Relaxed point defects in CdP2 (P43212)

Each is one defect in a periodic cell, named by the atoms that it adds and removes. Nearby atoms may have rearranged, and its site needn't be the most stable one. Unless it was free, the lattice is the bulk crystal's, which may come from another functional.

Ag in place of one Cd atom (AgCd31P64, charge +1, atomic moments summing to 1.1 μB), relaxed in r2SCAN:
96
Lattice="10.6356 0 0 0 10.6356 0 0 0 19.8375" pbc="T T T"
Cd 8.621 0.833 0.946
Cd 3.342 0.842 0.979
Cd 3.323 6.127 0.964
Cd 8.65 6.131 0.968
P 1.53 4.28 1.316
P 6.828 4.298 1.292
P 1.527 9.647 1.343
P 6.837 9.614 1.293
P 2.504 2.762 2.538
P 7.848 2.785 2.473
P 5.209 5.19 2.5
P 10.517 5.152 2.499
P 2.544 8.099 2.473
P 7.9 8.13 2.463
P 5.214 10.5 2.497
P 10.531 10.548 2.508
P 9.525 3.592 3.635
P 4.177 3.663 3.654
P 4.19 8.984 3.653
P 9.532 9.013 3.674
Cd 5.986 1.827 4.012
Cd 0.666 7.133 4.007
Cd 6.019 7.164 3.998
Ag 0.638 1.841 4.056
Cd 3.478 4.623 5.917
Cd 8.834 4.595 5.892
Cd 3.478 9.954 5.907
Cd 8.822 9.987 5.918
P 1.648 1.115 6.212
P 6.989 6.431 6.24
P 6.961 1.126 6.256
P 1.645 6.437 6.255
P 0.159 0.114 7.416
P 5.458 0.086 7.418
P 2.534 2.739 7.426
P 0.143 5.406 7.419
P 5.47 5.412 7.399
P 2.548 8.064 7.444
P 7.873 8.069 7.435
P 7.857 2.748 7.451
P 1.044 3.775 8.609
P 6.351 3.787 8.61
P 1.038 9.096 8.599
P 6.36 9.093 8.604
Cd 4.51 1.973 8.95
Cd 4.518 7.286 8.947
Cd 9.835 1.981 8.959
Cd 9.838 7.294 8.953
Cd 1.984 4.503 10.874
Cd 7.293 4.503 10.879
Cd 1.977 9.823 10.869
Cd 7.296 9.823 10.874
P 3.789 1.029 11.21
P 9.106 1.029 11.213
P 3.794 6.346 11.21
P 9.104 6.348 11.21
P 0.096 0.129 12.408
P 5.413 0.13 12.407
P 2.756 2.534 12.378
P 8.071 2.533 12.38
P 0.094 5.447 12.404
P 5.414 5.448 12.412
P 2.753 7.852 12.375
P 8.07 7.856 12.38
P 1.128 1.636 13.57
P 6.446 1.632 13.576
P 1.128 6.952 13.571
P 6.445 6.956 13.575
Cd 4.638 3.473 13.915
Cd 9.951 3.477 13.914
Cd 4.632 8.798 13.916
Cd 9.953 8.796 13.916
Cd 1.836 0.692 15.831
Cd 7.156 0.683 15.836
Cd 1.834 6.003 15.833
Cd 7.165 6.011 15.833
P 3.679 4.196 16.171
P 9.001 4.197 16.178
P 3.675 9.514 16.185
P 8.999 9.511 16.18
P 5.181 5.233 17.337
P 10.503 5.229 17.348
P 10.499 10.554 17.34
P 2.773 2.576 17.37
P 8.095 2.571 17.368
P 2.776 7.887 17.378
P 8.101 7.886 17.381
P 5.176 10.546 17.355
P 4.278 1.548 18.542
P 9.602 1.541 18.537
P 4.282 6.847 18.543
P 9.603 6.852 18.55
Cd 0.806 3.348 18.882
Cd 6.125 3.351 18.865
Cd 0.807 8.686 18.878
Cd 6.125 8.655 18.876

Ag in place of one Cd atom (AgCd31P64, atomic moments summing to 0.5 μB), relaxed in r2SCAN:
96
Lattice="10.6356 0 0 0 10.6356 0 0 0 19.8375" pbc="T T T"
Cd 8.618 0.839 0.952
Cd 3.356 0.864 0.977
Cd 3.322 6.121 0.971
Cd 8.662 6.13 0.976
P 1.531 4.277 1.305
P 6.836 4.302 1.286
P 6.838 9.612 1.298
P 1.532 9.66 1.352
P 2.517 2.763 2.497
P 7.849 2.793 2.473
P 5.213 5.189 2.498
P 10.521 5.155 2.506
P 2.544 8.101 2.472
P 7.906 8.133 2.469
P 5.216 10.505 2.498
P 10.529 10.561 2.514
P 9.525 3.6 3.639
P 4.167 3.675 3.647
P 4.186 8.995 3.657
P 9.535 9.023 3.684
Cd 5.973 1.847 4.01
Ag 0.671 1.863 4.019
Cd 0.664 7.132 4.004
Cd 6.01 7.162 3.995
Cd 3.461 4.615 5.909
Cd 8.822 4.606 5.891
Cd 3.434 9.986 5.903
Cd 8.81 9.983 5.93
P 1.588 1.135 6.206
P 6.972 6.436 6.245
P 6.95 1.13 6.254
P 1.639 6.443 6.258
P 0.136 0.096 7.429
P 5.442 0.089 7.41
P 2.524 2.73 7.432
P 7.852 2.751 7.449
P 0.134 5.412 7.423
P 5.456 5.41 7.4
P 2.537 8.076 7.445
P 7.859 8.072 7.44
P 1.037 3.781 8.61
P 6.343 3.787 8.61
P 1.034 9.104 8.623
P 6.349 9.104 8.607
Cd 4.495 1.972 8.937
Cd 9.831 1.977 8.949
Cd 4.508 7.295 8.939
Cd 9.828 7.3 8.95
Cd 1.986 4.501 10.869
Cd 7.298 4.502 10.871
Cd 1.986 9.821 10.874
Cd 7.299 9.821 10.869
P 3.796 1.028 11.211
P 9.11 1.028 11.212
P 3.797 6.344 11.208
P 9.111 6.345 11.21
P 0.1 0.129 12.41
P 5.417 0.128 12.41
P 2.759 2.532 12.38
P 8.075 2.532 12.379
P 0.101 5.446 12.409
P 5.419 5.446 12.411
P 2.76 7.847 12.377
P 8.075 7.849 12.377
P 1.131 1.633 13.577
P 6.451 1.631 13.578
P 1.134 6.95 13.577
P 6.452 6.949 13.579
Cd 4.641 3.473 13.914
Cd 9.956 3.476 13.915
Cd 4.638 8.787 13.915
Cd 9.957 8.79 13.912
Cd 1.848 0.683 15.832
Cd 7.165 0.677 15.834
Cd 1.84 6 15.839
Cd 7.167 6.002 15.84
P 3.684 4.192 16.171
P 9.005 4.189 16.18
P 3.683 9.502 16.178
P 9.007 9.502 16.175
P 5.184 5.227 17.342
P 10.508 5.222 17.348
P 5.19 10.536 17.34
P 10.506 10.546 17.336
P 2.784 2.565 17.369
P 8.1 2.563 17.373
P 2.782 7.884 17.385
P 8.11 7.88 17.382
P 4.289 1.525 18.532
P 9.609 1.531 18.537
P 4.288 6.844 18.549
P 9.615 6.849 18.552
Cd 0.816 3.339 18.886
Cd 6.123 3.339 18.874
Cd 0.815 8.686 18.889
Cd 6.133 8.655 18.877

Ag in place of one Cd atom (AgCd63P128, charge -1), relaxed in r2SCAN:
192
Lattice="10.6356 10.6356 0 -10.6356 10.6356 0 0 0 19.8375" pbc="T T T"
Cd -1.977 6.122 0.97
Cd 3.325 6.113 0.961
Cd -1.991 11.447 0.963
Cd 3.341 11.446 0.964
Cd 8.699 11.449 1.011
Cd -7.334 11.484 0.99
Cd -1.988 16.772 0.963
Cd 3.33 16.779 0.969
P -3.798 4.295 1.3
P 1.53 4.287 1.312
P -9.134 9.625 1.309
P -3.803 9.612 1.301
P 1.523 9.609 1.297
P 6.85 9.616 1.294
P -3.797 14.928 1.297
P 1.521 14.93 1.298
P -2.744 2.802 2.467
P 2.497 2.766 2.513
P -0.117 5.176 2.493
P -8.084 8.114 2.457
P -2.764 8.105 2.46
P 2.559 8.103 2.459
P 7.872 8.104 2.461
P -5.429 10.511 2.497
P -0.104 10.505 2.495
P 5.222 10.506 2.497
P -2.767 13.42 2.463
P 2.558 13.423 2.461
P -5.423 15.822 2.496
P -0.101 15.826 2.5
P 5.213 15.829 2.496
P -0.069 21.183 2.563
P -6.477 14.313 3.643
P -1.086 3.632 3.663
P -6.461 9.008 3.665
P -1.135 8.996 3.66
P 4.183 9.001 3.658
P -1.139 14.319 3.659
P 4.185 14.318 3.66
P -1.133 19.644 3.652
Ag 0.67 1.861 3.999
Cd 0.67 7.133 3.984
Cd -4.651 7.17 4.004
Cd 5.994 7.155 3.991
Cd -4.667 12.491 4.001
Cd 0.674 12.48 3.997
Cd 6.019 12.486 3.988
Cd 0.671 17.817 3.999
Cd -1.831 4.632 5.869
Cd 3.457 4.613 5.908
Cd -7.22 10.018 5.901
Cd -1.851 9.962 5.913
Cd 3.478 9.958 5.917
Cd 8.823 9.982 5.905
Cd -1.85 15.284 5.915
Cd 3.474 15.285 5.915
P -9.051 11.815 6.198
P -3.677 6.452 6.255
P 1.634 6.452 6.254
P -3.689 11.776 6.256
P 1.635 11.773 6.257
P 6.958 11.774 6.256
P -3.687 17.094 6.258
P 1.635 17.096 6.257
P -5.185 5.422 7.418
P 0.126 5.418 7.414
P 7.854 8.086 7.449
P -10.49 10.746 7.416
P -5.198 10.737 7.409
P 0.128 10.738 7.418
P 5.451 10.741 7.417
P 7.854 13.404 7.45
P -5.194 16.05 7.412
P 0.128 16.059 7.417
P 2.521 2.744 7.451
P -2.788 8.08 7.456
P 2.531 8.077 7.454
P -2.788 13.4 7.456
P 2.533 13.399 7.457
P 2.535 18.726 7.45
P 1.028 3.797 8.616
P -4.295 9.119 8.615
P 1.026 9.113 8.618
P 6.347 9.113 8.616
P -4.296 14.431 8.62
P 1.026 14.434 8.618
P 6.348 14.431 8.616
P 1.027 19.749 8.622
Cd -0.804 1.979 8.939
Cd -6.135 7.307 8.946
Cd -0.812 7.293 8.948
Cd 4.51 7.298 8.948
Cd -6.148 12.621 8.944
Cd -0.814 12.622 8.953
Cd 4.512 12.62 8.954
Cd -0.812 17.946 8.953
Cd -3.329 4.505 10.869
Cd 1.985 4.502 10.864
Cd -8.648 9.824 10.868
Cd -3.336 9.821 10.87
Cd 1.987 9.822 10.871
Cd 7.31 9.826 10.868
Cd -3.332 15.143 10.87
Cd 1.988 15.144 10.873
P -1.515 6.343 11.216
P 3.8 6.343 11.213
P -6.833 11.662 11.217
P -1.52 11.661 11.214
P 3.802 11.661 11.216
P 9.12 11.667 11.211
P -1.518 16.98 11.216
P 3.801 16.983 11.213
P 0.106 0.128 12.412
P -5.212 5.444 12.412
P 0.107 5.443 12.416
P 5.423 5.445 12.415
P -2.553 7.847 12.378
P 2.764 7.848 12.377
P -5.212 10.761 12.418
P 0.105 10.762 12.413
P 5.426 10.761 12.415
P -7.871 13.167 12.379
P -2.555 13.167 12.377
P 2.765 13.167 12.378
P 8.083 13.168 12.378
P 0.106 16.081 12.416
P -2.553 18.485 12.379
P 2.765 18.486 12.379
P 1.14 1.633 13.579
P -4.177 6.949 13.578
P 1.14 6.95 13.578
P 6.458 6.951 13.578
P -4.178 12.269 13.579
P 1.14 12.269 13.577
P 6.46 12.268 13.578
P 1.141 17.588 13.578
Cd -0.673 3.471 13.922
Cd -5.991 8.788 13.923
Cd -0.673 8.788 13.918
Cd 4.644 8.789 13.918
Cd -5.993 14.108 13.921
Cd -0.675 14.107 13.918
Cd 4.648 14.108 13.919
Cd -0.672 19.429 13.919
Cd -3.471 5.988 15.839
Cd 1.843 5.989 15.841
Cd -8.793 11.312 15.843
Cd -3.477 11.309 15.841
Cd 1.845 11.308 15.837
Cd 7.169 11.314 15.841
Cd -3.474 16.628 15.84
Cd 1.847 16.631 15.839
P -1.633 4.178 16.18
P 3.684 4.18 16.179
P -6.954 9.497 16.177
P -1.636 9.498 16.175
P 3.684 9.496 16.176
P 9.005 9.499 16.177
P -1.636 14.813 16.176
P 3.684 14.815 16.175
P -0.126 5.209 17.344
P 5.191 5.214 17.341
P -5.449 10.531 17.342
P -0.128 10.531 17.339
P 5.192 10.531 17.336
P 10.509 10.531 17.345
P -0.128 15.849 17.336
P 5.19 15.847 17.34
P -2.526 2.553 17.385
P -7.852 7.874 17.381
P -2.533 7.873 17.376
P 2.786 7.873 17.378
P -7.851 13.192 17.381
P -2.535 13.192 17.379
P 2.787 13.19 17.375
P -2.529 18.509 17.376
P -6.346 6.834 18.539
P -1.03 6.834 18.538
P 4.292 6.839 18.541
P -6.353 12.149 18.547
P -1.028 12.154 18.539
P 4.293 12.154 18.537
P -1.024 17.472 18.538
P -1.027 1.514 18.552
Cd 0.813 3.331 18.909
Cd -4.509 8.65 18.885
Cd 0.809 8.645 18.883
Cd 6.134 8.652 18.887
Cd -4.517 13.962 18.887
Cd 0.812 13.968 18.881
Cd 6.133 13.968 18.89
Cd 0.813 19.291 18.902

Li in place of one Cd atom (Cd63LiP128, charge -1), relaxed in r2SCAN:
192
Lattice="10.6356 10.6356 0 -10.6356 10.6356 0 0 0 19.8375" pbc="T T T"
Cd -1.979 6.126 0.968
Cd 3.322 6.108 0.96
Cd -1.991 11.447 0.963
Cd 3.341 11.447 0.964
Cd -7.335 11.493 0.996
Cd 8.714 11.455 1.025
Cd -1.987 16.776 0.965
Cd 3.327 16.78 0.967
P -3.809 4.305 1.295
P 1.529 4.276 1.321
P -9.131 9.626 1.303
P -3.803 9.613 1.302
P 1.523 9.61 1.296
P 6.854 9.62 1.293
P -3.795 14.931 1.295
P 1.52 14.93 1.297
P -2.755 2.812 2.46
P 2.502 2.765 2.528
P -0.121 5.171 2.496
P -8.083 8.115 2.454
P -2.765 8.106 2.462
P 2.559 8.103 2.456
P 7.873 8.111 2.463
P -5.429 10.512 2.498
P -0.105 10.505 2.495
P 5.223 10.508 2.495
P -2.767 13.422 2.461
P 2.557 13.423 2.46
P -5.421 15.824 2.494
P -0.101 15.827 2.5
P 5.206 15.834 2.498
P -0.048 21.182 2.574
P -6.472 14.315 3.643
P -1.127 19.651 3.65
P -1.109 3.636 3.656
P -6.464 9.01 3.666
P -1.135 8.995 3.661
P 4.184 9.001 3.655
P -1.139 14.319 3.657
P 4.183 14.318 3.66
Li 0.662 1.857 3.996
Cd 0.67 7.131 3.981
Cd -4.653 7.173 4.005
Cd 5.996 7.157 3.99
Cd -4.665 12.491 4
Cd 0.674 12.48 3.996
Cd 6.018 12.487 3.986
Cd 0.673 17.82 3.997
Cd -1.836 4.634 5.866
Cd 3.467 4.614 5.911
Cd -7.235 10.03 5.895
Cd -1.852 9.963 5.913
Cd 3.479 9.957 5.915
Cd 8.825 9.964 5.915
Cd -1.849 15.282 5.914
Cd 3.473 15.284 5.915
P -9.068 11.829 6.209
P -3.678 6.454 6.256
P 1.636 6.451 6.253
P -3.69 11.776 6.256
P 1.637 11.772 6.256
P 6.965 11.773 6.253
P -3.686 17.093 6.258
P 1.636 17.097 6.256
P -5.185 5.421 7.418
P 0.126 5.416 7.41
P -10.489 10.745 7.423
P -5.203 10.738 7.406
P 0.129 10.736 7.416
P 5.455 10.74 7.412
P 7.857 13.403 7.449
P -5.19 16.05 7.416
P 0.13 16.057 7.414
P 2.536 18.728 7.449
P 2.527 2.744 7.455
P -2.79 8.082 7.457
P 2.532 8.077 7.453
P 7.854 8.08 7.454
P -2.786 13.399 7.455
P 2.534 13.397 7.457
P 1.029 3.797 8.616
P -4.299 9.121 8.613
P 1.026 9.111 8.617
P 6.347 9.114 8.616
P -4.291 14.431 8.622
P 1.027 14.433 8.617
P 6.349 14.43 8.615
P 1.027 19.743 8.624
Cd -0.804 1.98 8.943
Cd -6.135 7.306 8.944
Cd -0.813 7.29 8.944
Cd 4.509 7.298 8.949
Cd -6.143 12.622 8.948
Cd -0.813 12.62 8.952
Cd 4.515 12.617 8.951
Cd -0.809 17.939 8.955
Cd -3.328 4.503 10.869
Cd 1.984 4.501 10.865
Cd -8.647 9.822 10.87
Cd -3.337 9.82 10.87
Cd 1.988 9.821 10.87
Cd 7.31 9.825 10.869
Cd -3.331 15.142 10.874
Cd 1.987 15.143 10.872
P -1.513 6.342 11.215
P 3.799 6.342 11.214
P -6.833 11.661 11.219
P -1.52 11.66 11.213
P 3.803 11.66 11.213
P 9.121 11.665 11.214
P -1.517 16.978 11.217
P 3.802 16.983 11.213
P 0.107 0.128 12.415
P -5.211 5.444 12.411
P 0.108 5.443 12.418
P 5.423 5.445 12.416
P -2.553 7.846 12.375
P 2.765 7.848 12.377
P -5.212 10.761 12.42
P 0.106 10.762 12.411
P 5.426 10.761 12.414
P -7.87 13.167 12.38
P -2.553 13.165 12.377
P 2.766 13.165 12.375
P 8.083 13.167 12.378
P 0.107 16.08 12.417
P -2.552 18.484 12.379
P 2.767 18.485 12.38
P 1.141 1.633 13.58
P -4.175 6.948 13.577
P 1.141 6.951 13.579
P 6.458 6.952 13.579
P -4.177 12.269 13.58
P 1.141 12.268 13.575
P 6.459 12.267 13.578
P 1.142 17.587 13.579
Cd -0.674 3.471 13.923
Cd -5.988 8.787 13.924
Cd -0.674 8.789 13.917
Cd 4.644 8.789 13.918
Cd -5.992 14.107 13.922
Cd -0.674 14.106 13.918
Cd 4.647 14.107 13.917
Cd -0.671 19.428 13.92
Cd -3.47 5.988 15.838
Cd 1.843 5.989 15.842
Cd -8.793 11.314 15.846
Cd -3.478 11.31 15.843
Cd 1.845 11.308 15.836
Cd 7.17 11.315 15.843
Cd -3.475 16.628 15.84
Cd 1.846 16.63 15.84
P -1.633 4.177 16.182
P 3.684 4.179 16.18
P -6.954 9.497 16.177
P -1.637 9.498 16.174
P 3.684 9.496 16.176
P 9.005 9.498 16.177
P -1.637 14.812 16.176
P 3.682 14.814 16.173
P -0.126 5.209 17.345
P 5.19 5.215 17.342
P -5.45 10.532 17.343
P -0.128 10.531 17.337
P 5.192 10.531 17.336
P 10.508 10.531 17.346
P -0.129 15.848 17.336
P 5.189 15.846 17.336
P -2.526 2.552 17.388
P -7.852 7.874 17.379
P -2.533 7.874 17.375
P 2.787 7.873 17.378
P -7.85 13.193 17.384
P -2.535 13.191 17.381
P 2.785 13.19 17.374
P -2.529 18.509 17.376
P -6.346 6.833 18.537
P -1.029 6.836 18.537
P 4.293 6.84 18.542
P -6.353 12.149 18.55
P -1.028 12.153 18.539
P 4.292 12.154 18.535
P -1.024 17.472 18.538
P -1.025 1.513 18.554
Cd 0.813 3.332 18.912
Cd -4.509 8.65 18.885
Cd 0.81 8.646 18.882
Cd 6.134 8.655 18.888
Cd -4.518 13.962 18.887
Cd 0.811 13.968 18.881
Cd 6.131 13.969 18.887
Cd 0.814 19.289 18.9

Li in place of one Cd atom (Cd63LiP128, charge +1), relaxed in r2SCAN:
192
Lattice="10.6356 10.6356 0 -10.6356 10.6356 0 0 0 19.8375" pbc="T T T"
Cd -1.968 6.106 0.96
Cd 3.329 6.103 0.956
Cd -1.982 11.431 0.955
Cd 3.336 11.435 0.954
Cd 8.69 11.433 0.997
Cd -7.319 11.452 0.97
Cd -1.982 16.763 0.962
Cd 3.337 16.759 0.955
P 1.546 4.25 1.317
P -3.798 4.284 1.286
P -9.136 9.609 1.31
P -3.797 9.597 1.303
P 1.524 9.597 1.296
P 6.845 9.603 1.298
P -3.787 14.917 1.299
P 1.53 14.917 1.298
P -8.081 8.094 2.449
P 2.523 2.749 2.527
P -2.764 2.793 2.472
P -0.11 5.144 2.503
P -2.757 8.087 2.456
P 2.559 8.087 2.452
P 7.874 8.1 2.462
P -5.42 10.497 2.501
P -0.101 10.488 2.497
P 5.214 10.493 2.493
P -2.753 13.408 2.458
P 2.559 13.408 2.462
P -5.416 15.814 2.491
P -0.096 15.813 2.495
P 5.212 15.807 2.49
P -0.061 21.171 2.559
P -6.444 14.282 3.631
P -1.124 19.64 3.65
P -1.113 3.618 3.651
P -6.464 8.997 3.662
P -1.13 8.975 3.656
P 4.179 8.987 3.655
P -1.127 14.304 3.654
P 4.185 14.298 3.659
Li 0.665 1.824 4.008
Cd 0.679 7.125 3.985
Cd -4.647 7.153 3.99
Cd 5.997 7.154 3.992
Cd -4.627 12.459 4.003
Cd 0.68 12.461 4
Cd 6.001 12.455 4.003
Cd 0.673 17.798 3.998
Cd -1.827 4.616 5.884
Cd 3.483 4.605 5.91
Cd -7.206 10.002 5.903
Cd -1.829 9.953 5.908
Cd 3.489 9.952 5.915
Cd 8.835 9.952 5.917
Cd -1.839 15.267 5.907
Cd 3.476 15.267 5.914
P -3.675 6.447 6.246
P 1.65 6.439 6.249
P -9.045 11.804 6.227
P -3.673 11.757 6.26
P 1.646 11.761 6.259
P 6.979 11.755 6.257
P -3.677 17.084 6.254
P 1.642 17.083 6.257
P -5.178 5.405 7.407
P 0.143 5.401 7.409
P -2.779 8.067 7.448
P -10.482 10.735 7.433
P -5.185 10.728 7.419
P 0.14 10.725 7.42
P 5.467 10.727 7.416
P -5.181 16.041 7.412
P 0.133 16.045 7.414
P 2.539 2.731 7.451
P 2.542 8.065 7.451
P 7.863 8.065 7.453
P -2.775 13.387 7.452
P 2.539 13.386 7.457
P 7.866 13.386 7.451
P 2.543 18.711 7.45
P 1.041 3.784 8.618
P -4.287 9.101 8.613
P 1.037 9.099 8.616
P 6.354 9.098 8.616
P -4.277 14.425 8.615
P 1.031 14.423 8.616
P 6.361 14.422 8.61
P 1.038 19.728 8.627
Cd -6.126 7.283 8.948
Cd -0.799 7.28 8.947
Cd -0.799 1.974 8.957
Cd 4.513 7.291 8.953
Cd -6.122 12.619 8.963
Cd -0.805 12.611 8.956
Cd 4.523 12.609 8.952
Cd -0.801 17.927 8.96
Cd -3.324 4.494 10.869
Cd 1.991 4.498 10.871
Cd -8.643 9.811 10.88
Cd -3.332 9.816 10.874
Cd 1.995 9.816 10.871
Cd 7.312 9.816 10.872
Cd -3.329 15.133 10.877
Cd 1.991 15.137 10.871
P -1.513 6.335 11.213
P 3.8 6.337 11.216
P -6.834 11.655 11.217
P -1.517 11.653 11.211
P 3.808 11.656 11.211
P 9.123 11.655 11.214
P -1.517 16.972 11.218
P 3.803 16.973 11.216
P 0.111 0.123 12.415
P -5.204 5.438 12.409
P 0.111 5.442 12.415
P 5.428 5.444 12.412
P -2.548 7.841 12.377
P 2.77 7.844 12.381
P -5.211 10.758 12.416
P 0.109 10.756 12.408
P 5.429 10.756 12.411
P -7.866 13.162 12.38
P -2.55 13.158 12.375
P 2.769 13.161 12.373
P 8.087 13.16 12.377
P 0.111 16.078 12.414
P -2.548 18.479 12.382
P 2.773 18.476 12.388
P 1.146 1.629 13.578
P -4.172 6.944 13.574
P 6.462 6.948 13.578
P 1.141 6.95 13.578
P -4.175 12.265 13.576
P 1.147 12.261 13.57
P 6.463 12.263 13.575
P 1.142 17.583 13.58
Cd -0.671 3.465 13.918
Cd -5.984 8.785 13.925
Cd -0.67 8.791 13.918
Cd 4.649 8.788 13.919
Cd -5.984 14.105 13.918
Cd -0.67 14.1 13.913
Cd 4.652 14.101 13.914
Cd -0.667 19.426 13.922
Cd -3.462 5.979 15.834
Cd 1.851 5.985 15.837
Cd -8.788 11.309 15.838
Cd -3.475 11.305 15.835
Cd 1.847 11.301 15.831
Cd 7.172 11.307 15.835
Cd -3.466 16.622 15.836
Cd 1.851 16.62 15.835
P -1.62 4.169 16.182
P 3.695 4.177 16.176
P -6.947 9.496 16.179
P -1.638 9.495 16.177
P 3.689 9.492 16.177
P 9.009 9.495 16.179
P -1.626 14.806 16.175
P 3.691 14.808 16.171
P -0.119 5.207 17.346
P 5.2 5.209 17.346
P -5.441 10.528 17.342
P -0.123 10.525 17.336
P 5.196 10.53 17.333
P 10.515 10.529 17.341
P -0.124 15.844 17.339
P 5.197 15.839 17.337
P -2.518 2.544 17.379
P -7.842 7.866 17.372
P -2.528 7.866 17.373
P 2.791 7.867 17.376
P -7.841 13.191 17.374
P -2.524 13.184 17.373
P 2.79 13.186 17.369
P -2.526 18.505 17.376
P -6.336 6.829 18.534
P -1.025 6.832 18.538
P 4.297 6.834 18.539
P -6.343 12.15 18.542
P -1.018 12.147 18.538
P 4.292 12.148 18.534
P -1.023 17.468 18.539
P -1.018 1.51 18.55
Cd 0.822 3.32 18.895
Cd -4.502 8.643 18.882
Cd 0.816 8.643 18.877
Cd 6.135 8.651 18.879
Cd -4.502 13.953 18.883
Cd 0.818 13.959 18.879
Cd 6.135 13.952 18.875
Cd 0.823 19.286 18.878

Li in place of one Cd atom (Cd63LiP128, atomic moments summing to 0.5 μB), relaxed in r2SCAN:
192
Lattice="10.6356 10.6356 0 -10.6356 10.6356 0 0 0 19.8375" pbc="T T T"
Cd -1.968 6.114 0.962
Cd 3.329 6.111 0.958
Cd -1.982 11.439 0.959
Cd 3.34 11.442 0.957
Cd 8.694 11.445 1.004
Cd -7.319 11.457 0.973
Cd -1.98 16.768 0.965
Cd 3.335 16.764 0.959
P -3.799 4.294 1.287
P 1.544 4.258 1.315
P -9.135 9.617 1.311
P -3.796 9.604 1.302
P 1.526 9.604 1.295
P 6.85 9.609 1.297
P -3.79 14.925 1.297
P 1.526 14.921 1.297
P -8.079 8.103 2.45
P -2.763 2.801 2.469
P 2.522 2.757 2.524
P -0.111 5.151 2.505
P -2.756 8.094 2.458
P 2.561 8.095 2.454
P 7.877 8.106 2.463
P -5.419 10.502 2.502
P -0.1 10.496 2.497
P 5.219 10.501 2.493
P -2.756 13.417 2.458
P 2.56 13.414 2.46
P -5.417 15.823 2.493
P -0.096 15.819 2.499
P 5.212 15.818 2.492
P -0.059 21.179 2.562
P -6.449 14.292 3.633
P -1.117 3.628 3.655
P -6.461 9.003 3.665
P -1.13 8.985 3.658
P 4.185 8.995 3.655
P -1.13 14.31 3.657
P 4.186 14.308 3.658
P -1.122 19.646 3.652
Li 0.663 1.84 4.002
Cd 0.679 7.13 3.985
Cd -4.646 7.16 3.994
Cd 6.002 7.16 3.994
Cd -4.631 12.47 4.002
Cd 0.68 12.47 3.999
Cd 6.005 12.469 3.999
Cd 0.675 17.805 3.999
Cd -1.829 4.623 5.886
Cd 3.481 4.606 5.917
Cd -7.216 10.014 5.903
Cd -1.834 9.959 5.911
Cd 3.487 9.955 5.915
Cd 8.835 9.959 5.918
Cd -1.837 15.276 5.91
Cd 3.477 15.274 5.914
P 1.65 6.444 6.25
P -9.05 11.819 6.217
P -3.675 6.452 6.251
P -3.675 11.768 6.26
P 1.645 11.767 6.257
P 6.976 11.763 6.255
P -3.675 17.09 6.256
P 1.644 17.09 6.257
P -5.178 5.412 7.412
P 0.142 5.408 7.41
P -10.48 10.741 7.426
P -5.188 10.731 7.414
P 0.139 10.731 7.419
P 5.464 10.732 7.413
P -5.179 16.045 7.413
P 0.137 16.052 7.415
P 2.54 2.735 7.456
P -2.78 8.074 7.452
P 2.542 8.072 7.451
P 7.863 8.074 7.455
P -2.773 13.394 7.455
P 2.54 13.391 7.457
P 7.865 13.391 7.453
P 2.544 18.719 7.451
P 1.04 3.789 8.617
P -4.287 9.11 8.616
P 1.036 9.104 8.616
P 6.354 9.106 8.616
P -4.278 14.428 8.619
P 1.032 14.428 8.616
P 6.359 14.425 8.612
P 1.036 19.737 8.625
Cd -0.795 1.974 8.949
Cd -6.127 7.293 8.947
Cd -0.799 7.284 8.947
Cd 4.514 7.295 8.951
Cd -6.124 12.62 8.958
Cd -0.803 12.615 8.955
Cd 4.522 12.612 8.95
Cd -0.799 17.935 8.959
Cd -3.324 4.497 10.87
Cd 1.99 4.5 10.87
Cd -8.643 9.815 10.875
Cd -3.331 9.818 10.875
Cd 1.994 9.818 10.871
Cd 7.314 9.82 10.87
Cd -3.326 15.139 10.876
Cd 1.991 15.14 10.872
P -1.512 6.338 11.214
P 3.803 6.339 11.214
P -6.831 11.657 11.217
P -1.516 11.656 11.212
P 3.808 11.658 11.211
P 9.125 11.66 11.212
P -1.515 16.976 11.217
P 3.806 16.977 11.215
P 0.111 0.124 12.414
P -5.205 5.44 12.411
P 0.112 5.442 12.417
P 5.428 5.444 12.415
P -2.547 7.843 12.376
P 2.77 7.845 12.378
P -5.209 10.76 12.419
P 0.11 10.758 12.41
P 5.43 10.758 12.412
P -7.865 13.164 12.38
P -2.549 13.162 12.376
P 2.77 13.163 12.373
P 8.088 13.162 12.377
P 0.111 16.079 12.415
P -2.548 18.482 12.38
P 2.773 18.48 12.383
P 1.146 1.63 13.578
P -4.17 6.945 13.576
P 1.144 6.95 13.578
P 6.463 6.95 13.578
P -4.173 12.267 13.578
P 1.147 12.264 13.572
P 6.464 12.264 13.576
P 1.145 17.584 13.579
Cd -0.67 3.467 13.919
Cd -5.984 8.784 13.924
Cd -0.669 8.789 13.917
Cd 4.649 8.788 13.917
Cd -5.985 14.106 13.919
Cd -0.669 14.104 13.915
Cd 4.653 14.103 13.915
Cd -0.666 19.426 13.919
Cd -3.463 5.981 15.836
Cd 1.85 5.987 15.838
Cd -8.787 11.31 15.839
Cd -3.474 11.307 15.838
Cd 1.849 11.303 15.833
Cd 7.172 11.309 15.837
Cd -3.468 16.625 15.837
Cd 1.851 16.625 15.836
P -1.623 4.171 16.181
P 3.692 4.179 16.176
P -6.947 9.495 16.177
P -1.635 9.495 16.176
P 3.689 9.493 16.175
P 9.009 9.495 16.177
P -1.628 14.809 16.176
P 3.689 14.81 16.171
P -0.12 5.208 17.345
P 5.197 5.211 17.344
P -5.443 10.529 17.342
P -0.124 10.528 17.336
P 5.196 10.53 17.333
P 10.514 10.531 17.34
P -0.123 15.847 17.338
P 5.195 15.841 17.336
P -2.521 2.547 17.382
P -7.844 7.869 17.375
P -2.528 7.868 17.375
P 2.791 7.87 17.375
P -7.844 13.192 17.376
P -2.527 13.187 17.376
P 2.79 13.187 17.37
P -2.526 18.507 17.376
P -6.339 6.83 18.535
P -1.023 6.833 18.538
P 4.297 6.837 18.54
P -1.02 12.15 18.538
P 4.294 12.15 18.533
P -6.344 12.152 18.542
P -1.023 17.47 18.539
P -1.02 1.511 18.55
Cd 0.819 3.323 18.898
Cd -4.504 8.645 18.882
Cd 0.817 8.645 18.878
Cd 6.136 8.654 18.882
Cd -4.506 13.959 18.884
Cd 0.818 13.963 18.879
Cd 6.134 13.958 18.879
Cd 0.821 19.289 18.883
